Relaxed surfaces of La2Os3Rh (P63/mmc)

Miller indices refer to the conventional cell with roughly a = 5.4 Å, c = 9.1 Å. A slab's termination, or an adsorbate's site, needn't be the most stable one. Unless it was free, the lattice is the bulk crystal's, which may come from another functional.

A (0001) slab (8 La, 12 Os and 4 Rh atoms), relaxed in RPBE:
24
Lattice="5.3396 0 0 0 9.2484 0 0 0 25.2723" pbc="T T F"
Rh 0 0.011 8.134
La 2.67 7.691 8.399
La 0 3.182 8.535
Os 1.385 0.815 10.19
Os 3.955 0.815 10.19
Os 0 7.621 10.163
Os 2.67 3.074 10.292
Os 1.351 5.424 10.26
Os 3.989 5.424 10.26
La 0 3.069 11.995
La 2.67 7.734 11.962
Rh 0 9.239 12.573
Rh 2.67 4.634 12.699
La 2.67 1.555 13.278
La 0 6.139 13.31
Os 0 1.55 14.981
Os 1.319 8.449 15.012
Os 4.02 8.449 15.012
Os 1.285 3.809 15.082
Os 4.054 3.809 15.082
Os 2.67 6.251 15.109
La 2.67 1.443 16.738
La 0 6.182 16.874
Rh 2.67 4.613 17.138

A (0001) slab with N added as an adsorbate (16 La, 1 N, 24 Os and 8 Rh atoms), relaxed in RPBE with the first 26 atoms held:
49
Lattice="5.3396 9.2484 0 -5.3396 9.2484 0 0 0 25.2723" pbc="T T F"
Rh 0 0.011 6.884
Rh 0 9.26 6.884
La -2.67 7.691 7.149
La 2.67 7.691 7.149
La 0 3.182 7.285
La 0 12.43 7.285
Os 0 7.621 8.913
Os -3.955 10.063 8.94
Os -1.385 10.063 8.94
Os 1.385 10.063 8.94
Os 3.955 10.063 8.94
Os 0 16.87 8.913
Os -1.351 5.424 9.01
Os 1.351 5.424 9.01
Os -2.67 12.322 9.042
Os 2.67 12.322 9.042
Os -1.351 14.672 9.01
Os 1.351 14.672 9.01
La 0 3.069 10.745
La -2.67 7.734 10.712
La 2.67 7.734 10.712
La 0 12.318 10.745
Rh 0 9.239 11.323
Rh 0 18.488 11.323
Rh -2.67 4.634 11.449
Rh 2.67 4.634 11.449
La -2.685 10.808 12.037
La 2.685 10.808 12.037
La 0 6.145 12.055
La 0 15.409 12.074
Os 0 1.608 13.743
Os 0 10.797 13.744
Os -1.278 3.853 13.836
Os 1.278 3.853 13.836
Os -3.954 8.443 13.752
Os 3.954 8.443 13.752
Os -1.315 8.454 13.758
Os 1.315 8.454 13.758
Os -1.273 13.068 13.847
Os 1.273 13.068 13.847
Os -2.65 6.235 13.86
Os 2.65 6.235 13.86
N 0 18.494 15.037
La -2.753 10.699 15.505
La 2.753 10.699 15.505
La 0 6.23 15.645
La 0 15.536 15.628
Rh -2.654 13.866 15.898
Rh 2.654 13.866 15.898

A (0001) slab with N added as an adsorbate (16 La, 1 N, 24 Os and 8 Rh atoms), relaxed in RPBE with the first 26 atoms held:
49
Lattice="5.3396 9.2484 0 -5.3396 9.2484 0 0 0 25.2723" pbc="T T F"
Rh 0 0.011 6.884
Rh 0 9.26 6.884
La -2.67 7.691 7.149
La 2.67 7.691 7.149
La 0 3.182 7.285
La 0 12.43 7.285
Os 0 7.621 8.913
Os -3.955 10.063 8.94
Os -1.385 10.063 8.94
Os 1.385 10.063 8.94
Os 3.955 10.063 8.94
Os 0 16.87 8.913
Os -1.351 5.424 9.01
Os 1.351 5.424 9.01
Os -2.67 12.322 9.042
Os 2.67 12.322 9.042
Os -1.351 14.672 9.01
Os 1.351 14.672 9.01
La 0 3.069 10.745
La -2.67 7.734 10.712
La 2.67 7.734 10.712
La 0 12.318 10.745
Rh 0 9.239 11.323
Rh 0 18.488 11.323
Rh -2.67 4.634 11.449
Rh 2.67 4.634 11.449
La -2.67 10.814 12.022
La 2.67 10.811 12.036
La -0.026 6.14 12.078
La 0.026 15.388 12.078
Os 0.01 1.564 13.725
Os 1.333 8.405 13.748
Os 4.006 8.405 13.748
Os -0.01 10.813 13.725
Os -1.298 3.834 13.816
Os 1.275 3.79 13.85
Os -4.14 8.524 13.756
Os -1.199 8.524 13.756
Os -1.275 13.039 13.85
Os 1.298 13.083 13.816
Os 2.67 6.23 13.878
Os -2.67 6.179 13.968
N -2.67 7.959 15.007
La -2.67 10.617 15.521
La 2.67 10.661 15.487
La -0.028 6.071 15.657
La 0.028 15.319 15.657
Rh -2.67 13.859 15.901
Rh 2.67 13.602 15.957

A (0001) slab with O added as an adsorbate (16 La, 1 O, 24 Os and 8 Rh atoms), relaxed in RPBE with the first 26 atoms held:
49
Lattice="5.3396 9.2484 0 -5.3396 9.2484 0 0 0 25.2723" pbc="T T F"
Rh 0 0.011 6.884
Rh 0 9.26 6.884
La -2.67 7.691 7.149
La 2.67 7.691 7.149
La 0 3.182 7.285
La 0 12.43 7.285
Os 0 7.621 8.913
Os -3.955 10.063 8.94
Os -1.385 10.063 8.94
Os 1.385 10.063 8.94
Os 3.955 10.063 8.94
Os 0 16.87 8.913
Os -1.351 5.424 9.01
Os 1.351 5.424 9.01
Os -2.67 12.322 9.042
Os 2.67 12.322 9.042
Os -1.351 14.672 9.01
Os 1.351 14.672 9.01
La 0 3.069 10.745
La -2.67 7.734 10.712
La 2.67 7.734 10.712
La 0 12.318 10.745
Rh 0 9.239 11.323
Rh 0 18.488 11.323
Rh -2.67 4.634 11.449
Rh 2.67 4.634 11.449
La -2.673 10.787 12.017
La 2.669 10.806 12.033
La 0.01 15.403 12.054
La -0.013 6.144 12.153
Os 0.005 1.567 13.739
Os 0.014 10.807 13.737
Os 1.306 3.806 13.827
Os 2.679 6.24 13.829
Os -4.037 8.473 13.766
Os -1.345 8.472 13.768
Os 1.316 8.465 13.784
Os 4.004 8.455 13.763
Os 1.277 13.049 13.824
Os -1.315 13.075 13.775
Os -1.299 3.819 13.865
Os -2.689 6.275 13.874
La 2.692 10.687 15.509
La -2.643 10.791 15.497
La -0.064 15.394 15.63
Rh 2.625 4.678 15.924
La 0.04 6.208 15.907
Rh 2.589 13.87 15.883
O 1.481 5.444 17.342

A (0001) slab with O added as an adsorbate (16 La, 1 O, 24 Os and 8 Rh atoms), relaxed in RPBE with the first 26 atoms held:
49
Lattice="5.3396 9.2484 0 -5.3396 9.2484 0 0 0 25.2723" pbc="T T F"
Rh 0 0.011 6.884
Rh 0 9.26 6.884
La -2.67 7.691 7.149
La 2.67 7.691 7.149
La 0 3.182 7.285
La 0 12.43 7.285
Os 0 7.621 8.913
Os -3.955 10.063 8.94
Os -1.385 10.063 8.94
Os 1.385 10.063 8.94
Os 3.955 10.063 8.94
Os 0 16.87 8.913
Os -1.351 5.424 9.01
Os 1.351 5.424 9.01
Os -2.67 12.322 9.042
Os 2.67 12.322 9.042
Os -1.351 14.672 9.01
Os 1.351 14.672 9.01
La 0 3.069 10.745
La -2.67 7.734 10.712
La 2.67 7.734 10.712
La 0 12.318 10.745
Rh 0 9.239 11.323
Rh 0 18.488 11.323
Rh -2.67 4.634 11.449
Rh 2.67 4.634 11.449
La 2.729 10.84 12.002
La -0.016 15.39 12.038
La 0.032 6.154 12.103
La -2.653 10.818 12.079
Os -4.001 8.477 13.718
Os 1.416 8.522 13.689
Os 4.062 8.476 13.747
Os 0.086 10.86 13.66
Os 0.078 1.588 13.761
Os -2.652 6.29 13.788
Os -1.258 8.51 13.824
Os 1.322 13.119 13.81
Os 1.311 3.837 13.901
Os -1.237 3.873 13.851
Os 2.689 6.285 13.878
Os -1.249 13.082 13.852
La 2.72 10.757 15.454
La 0.044 15.509 15.599
La -2.402 10.525 15.659
La -0.106 6.58 15.764
Rh -2.669 4.725 15.854
Rh -2.627 13.894 15.878
O -1.181 8.616 16.024

A (0001) slab with O added as an adsorbate (16 La, 1 O, 24 Os and 8 Rh atoms), relaxed in RPBE with the first 26 atoms held:
49
Lattice="5.3396 9.2484 0 -5.3396 9.2484 0 0 0 25.2723" pbc="T T F"
Rh 0 0.011 6.884
Rh 0 9.26 6.884
La -2.67 7.691 7.149
La 2.67 7.691 7.149
La 0 3.182 7.285
La 0 12.43 7.285
Os 0 7.621 8.913
Os -3.955 10.063 8.94
Os -1.385 10.063 8.94
Os 1.385 10.063 8.94
Os 3.955 10.063 8.94
Os 0 16.87 8.913
Os -1.351 5.424 9.01
Os 1.351 5.424 9.01
Os -2.67 12.322 9.042
Os 2.67 12.322 9.042
Os -1.351 14.672 9.01
Os 1.351 14.672 9.01
La 0 3.069 10.745
La -2.67 7.734 10.712
La 2.67 7.734 10.712
La 0 12.318 10.745
Rh 0 9.239 11.323
Rh 0 18.488 11.323
Rh -2.67 4.634 11.449
Rh 2.67 4.634 11.449
La -2.67 10.769 12.021
La 2.67 10.855 12.026
La -0.019 6.159 12.141
La 0.019 15.407 12.141
Os -0.019 1.581 13.738
Os 2.67 6.248 13.718
Os 1.364 8.529 13.74
Os 3.975 8.529 13.74
Os 0.019 10.83 13.738
Os 1.293 3.779 13.784
Os -4.045 8.479 13.779
Os -1.295 8.479 13.779
Os -1.293 13.028 13.784
Os -1.277 3.872 13.889
Os -2.67 6.354 13.936
Os 1.277 13.12 13.889
La -2.67 10.662 15.504
La 2.67 10.792 15.51
Rh -2.67 13.716 15.846
Rh -2.67 4.737 15.859
La 0.601 6.416 15.891
La -0.601 15.665 15.891
O 2.67 6.278 17.028

A (0001) slab (16 La, 24 Os and 8 Rh atoms), relaxed in RPBE with the first 26 atoms held:
48
Lattice="5.3396 9.2484 0 -5.3396 9.2484 0 0 0 25.2723" pbc="T T F"
Rh 0 0.011 6.884
Rh 0 9.26 6.884
La -2.67 7.691 7.149
La 2.67 7.691 7.149
La 0 3.182 7.285
La 0 12.43 7.285
Os 0 7.621 8.913
Os -3.955 10.063 8.94
Os -1.385 10.063 8.94
Os 1.385 10.063 8.94
Os 3.955 10.063 8.94
Os 0 16.87 8.913
Os -1.351 5.424 9.01
Os 1.351 5.424 9.01
Os -2.67 12.322 9.042
Os 2.67 12.322 9.042
Os -1.351 14.672 9.01
Os 1.351 14.672 9.01
La 0 3.069 10.745
La -2.67 7.734 10.712
La 2.67 7.734 10.712
La 0 12.318 10.745
Rh 0 9.239 11.323
Rh 0 18.488 11.323
Rh -2.67 4.634 11.449
Rh 2.67 4.634 11.449
La -2.669 10.806 12.027
La 2.671 10.805 12.027
La 0 6.14 12.06
La -0.002 15.386 12.066
Os 0.006 1.548 13.732
Os 0.007 10.795 13.732
Os -1.286 3.811 13.832
Os 1.285 3.807 13.832
Os -1.322 8.445 13.763
Os -4.019 8.453 13.763
Os 1.32 8.45 13.762
Os 4.015 8.451 13.763
Os 1.285 13.05 13.834
Os -1.286 13.055 13.828
Os -2.666 6.249 13.866
Os 2.666 6.249 13.863
La -2.651 10.694 15.489
La 2.682 10.691 15.492
La 0.008 6.174 15.63
La -0.004 15.426 15.622
Rh -2.673 13.855 15.892
Rh 2.672 13.854 15.891
